Relaxed surfaces of BaGaN (P4/nmm)

Miller indices refer to the conventional cell with roughly a = 4.0 Å, c = 8.0 Å. A slab's termination, or an adsorbate's site, needn't be the most stable one. Unless it was free, the lattice is the bulk crystal's, which may come from another functional.

A (110) slab (10 Ba, 10 Ga and 10 N atoms), relaxed in r2SCAN+rVV10:
30
Lattice="5.6539 0 0 0 8.0977 0 0 0 27.1078" pbc="T T F"
Ba 2.827 2.763 7.838
Ba 0 5.335 7.838
Ga 0 0.689 8.075
N 0 2.517 8.072
N 2.827 5.581 8.072
Ga 2.827 7.409 8.075
N 2.827 2.472 10.645
N 0 5.625 10.645
Ga 2.827 0.635 10.673
Ga 0 7.462 10.673
Ba 0 2.803 10.761
Ba 2.827 5.295 10.761
Ga 0 0.623 13.554
N 0 2.461 13.554
Ba 2.827 2.716 13.554
Ba 0 5.381 13.554
N 2.827 5.637 13.554
Ga 2.827 7.474 13.554
Ba 0 2.803 16.347
Ba 2.827 5.295 16.347
Ga 2.827 0.635 16.435
Ga 0 7.462 16.435
N 2.827 2.472 16.463
N 0 5.625 16.463
Ga 0 0.689 19.033
N 0 2.517 19.036
N 2.827 5.581 19.036
Ga 2.827 7.409 19.033
Ba 2.827 2.763 19.269
Ba 0 5.335 19.269

A (001) slab (4 Ba, 4 Ga and 4 N atoms), relaxed in r2SCAN+rVV10 with the first 4 atoms held:
12
Lattice="3.9979 0 0 0 3.9979 0 0 0 29.4064" pbc="T T F"
N 2.998 2.998 13.118
Ba 0.999 0.999 13.409
Ba 2.998 2.998 15.998
N 0.999 0.999 16.288
Ba 2.998 2.998 7.88
N 0.999 0.999 8.24
Ga 0.999 0.999 10.062
Ga 2.998 2.998 11.278
Ga 0.999 0.999 18.128
Ga 2.998 2.998 19.345
N 2.998 2.998 21.166
Ba 0.999 0.999 21.526

A (111) slab (10 Ba, 10 Ga and 10 N atoms), relaxed in r2SCAN+rVV10:
30
Lattice="5.6539 0 0 2.8269 8.577 0 0 0 28.7308" pbc="T T F"
Ga 2.827 8.561 8.056
Ba 2.827 2 8.554
N 5.654 1.701 8.684
Ba 5.654 4.484 9.12
N 2.827 4.609 9.391
Ga 2.827 6.415 9.756
Ga 5.654 7.649 10.67
N 2.827 0.846 11.157
Ba 5.654 1.101 11.328
N 5.654 3.906 11.95
Ba 2.827 3.627 11.968
Ga 5.654 5.665 12.458
Ga 2.827 6.767 13.448
Ba 2.827 0.183 14.016
N 2.827 8.534 13.961
Ba 5.654 2.803 14.715
N 2.827 3.029 14.77
Ga 2.827 4.796 15.283
Ga 5.654 5.898 16.273
N 5.654 7.657 16.781
Ba 2.827 7.937 16.763
Ba 2.827 1.885 17.403
N 5.654 2.141 17.574
Ga 5.654 3.915 18.061
Ga 2.827 5.148 18.975
N 2.827 6.955 19.339
Ba 5.654 7.08 19.611
N 2.827 1.286 20.047
Ba 5.654 0.987 20.176
Ga 2.827 3.002 20.675

A (210) slab (12 Ba, 12 Ga and 12 N atoms), relaxed in r2SCAN+rVV10 with the first 12 atoms held:
36
Lattice="8.0977 0 0 0 8.9396 0 0 0 25.6335" pbc="T T F"
Ba 2.754 0.447 11.476
N 5.634 0.447 11.476
Ga 7.47 0.447 11.476
Ga 0.628 3.129 12.37
N 2.464 3.129 12.37
Ba 5.343 3.129 12.37
Ba 2.754 5.811 13.264
N 5.634 5.811 13.264
Ga 7.47 5.811 13.264
Ga 0.628 8.493 14.158
N 2.464 8.493 14.158
Ba 5.343 8.493 14.158
Ba 2.896 7.876 7.767
Ga 7.385 7.894 8.094
N 5.583 8 8.15
Ba 5.349 1.571 8.746
Ga 0.67 1.336 8.904
N 2.507 1.298 8.896
Ba 2.794 3.986 9.682
N 5.654 4.001 9.943
Ga 7.477 4.095 9.893
N 2.506 6.682 10.141
Ga 0.661 6.675 10.228
Ba 5.31 6.721 10.505
Ba 2.788 2.219 15.129
Ga 7.436 2.264 15.405
N 5.591 2.258 15.492
Ga 0.62 4.845 15.741
N 2.444 4.938 15.691
Ba 5.304 4.953 15.952
N 5.59 7.642 16.738
Ga 7.427 7.603 16.73
Ba 2.749 7.369 16.887
N 2.514 0.939 17.483
Ga 0.713 1.046 17.54
Ba 5.201 1.063 17.867

A (100) slab (16 Ba, 16 Ga and 16 N atoms), relaxed in r2SCAN+rVV10:
48
Lattice="8.0977 0 0 0 7.9958 0 0 0 31.7916" pbc="T T F"
Ga 6.285 4.997 6.965
N 4.771 4.997 7.931
Ba 2.126 4.997 8.055
Ba 5.03 3.028 9.664
Ba 5.03 6.967 9.664
N 2.347 3.167 10.072
N 2.347 6.828 10.072
Ga 0.562 2.973 10.337
Ga 0.562 7.022 10.337
Ga 7.337 4.997 11.331
Ga 7.402 0.999 11.394
N 5.514 4.997 11.574
N 5.596 0.999 11.698
Ba 2.843 0.999 11.939
Ba 2.788 4.997 12.081
Ba 5.802 2.995 13.771
Ba 5.802 6.999 13.771
N 2.833 2.941 14.018
N 2.833 7.053 14.018
Ga 1.033 2.943 14.328
Ga 1.033 7.051 14.328
Ba 3.368 0.999 15.905
N 6.037 0.999 15.893
Ga 7.881 0.999 15.901
Ba 3.368 4.997 15.886
N 6.037 4.997 15.899
Ga 7.881 4.997 15.89
Ga 1.033 3.053 17.464
Ga 1.033 6.941 17.464
N 2.833 3.055 17.774
N 2.833 6.939 17.774
Ba 5.802 3.001 18.021
Ba 5.802 6.993 18.021
Ba 2.788 0.999 19.711
Ba 2.843 4.997 19.853
N 5.596 4.997 20.094
N 5.514 0.999 20.217
Ga 7.402 4.997 20.397
Ga 7.337 0.999 20.46
Ga 0.562 3.024 21.454
Ga 0.562 6.971 21.454
N 2.347 2.83 21.719
N 2.347 7.164 21.719
Ba 5.03 2.969 22.128
Ba 5.03 7.026 22.128
Ba 2.126 0.999 23.736
N 4.771 0.999 23.86
Ga 6.285 0.999 24.826

A (100) slab (24 Ba, 24 Ga and 24 N atoms), relaxed in r2SCAN+rVV10:
72
Lattice="8.0977 0 0 0 7.9958 0 0 0 39.7874" pbc="T T F"
Ga 5.709 4.997 6.839
N 4.197 4.997 7.806
Ba 1.581 4.997 8.033
Ba 4.509 3.02 9.548
Ba 4.509 6.975 9.548
N 1.893 3.161 10.059
N 1.893 6.833 10.059
Ga 0.114 2.967 10.343
Ga 0.114 7.028 10.343
Ga 6.846 4.997 11.125
Ga 6.908 0.999 11.233
N 5.036 4.997 11.433
N 5.105 0.999 11.538
Ba 2.361 0.999 11.982
Ba 2.326 4.997 12.09
Ba 5.37 3.001 13.572
Ba 5.37 6.994 13.572
N 2.677 2.963 14.06
N 2.677 7.032 14.06
Ga 0.905 2.978 14.489
Ga 0.905 7.017 14.489
Ga 7.665 0.999 15.206
Ga 7.679 4.997 15.17
N 5.915 4.997 15.645
N 5.9 0.999 15.662
Ba 3.237 0.999 16.051
Ba 3.237 4.997 16.052
Ba 6.304 3.004 17.719
Ba 6.304 6.991 17.719
N 3.321 3.011 18.036
N 3.321 6.984 18.036
Ga 1.529 3.003 18.376
Ga 1.529 6.992 18.376
Ga 0.276 0.999 19.886
Ba 3.899 0.999 19.886
N 6.536 0.999 19.887
Ga 0.276 4.997 19.902
Ba 3.899 4.997 19.901
N 6.536 4.997 19.9
Ga 1.529 2.994 21.411
Ga 1.529 7 21.411
N 3.321 2.986 21.751
N 3.321 7.008 21.751
Ba 6.304 2.993 22.069
Ba 6.304 7.002 22.069
Ba 3.237 0.999 23.735
Ba 3.237 4.997 23.737
N 5.915 0.999 24.143
N 5.9 4.997 24.126
Ga 7.679 0.999 24.618
Ga 7.665 4.997 24.581
Ga 0.905 3.019 25.298
Ga 0.905 6.975 25.298
N 2.677 3.034 25.728
N 2.677 6.961 25.728
Ba 5.37 2.996 26.216
Ba 5.37 6.999 26.216
Ba 2.326 0.999 27.698
Ba 2.361 4.997 27.805
N 5.105 4.997 28.25
N 5.036 0.999 28.355
Ga 6.908 4.997 28.554
Ga 6.846 0.999 28.663
Ga 0.114 3.03 29.445
Ga 0.114 6.964 29.445
N 1.893 2.836 29.729
N 1.893 7.159 29.729
Ba 4.509 2.977 30.239
Ba 4.509 7.018 30.239
Ba 1.581 0.999 31.754
N 4.197 0.999 31.982
Ga 5.709 0.999 32.948
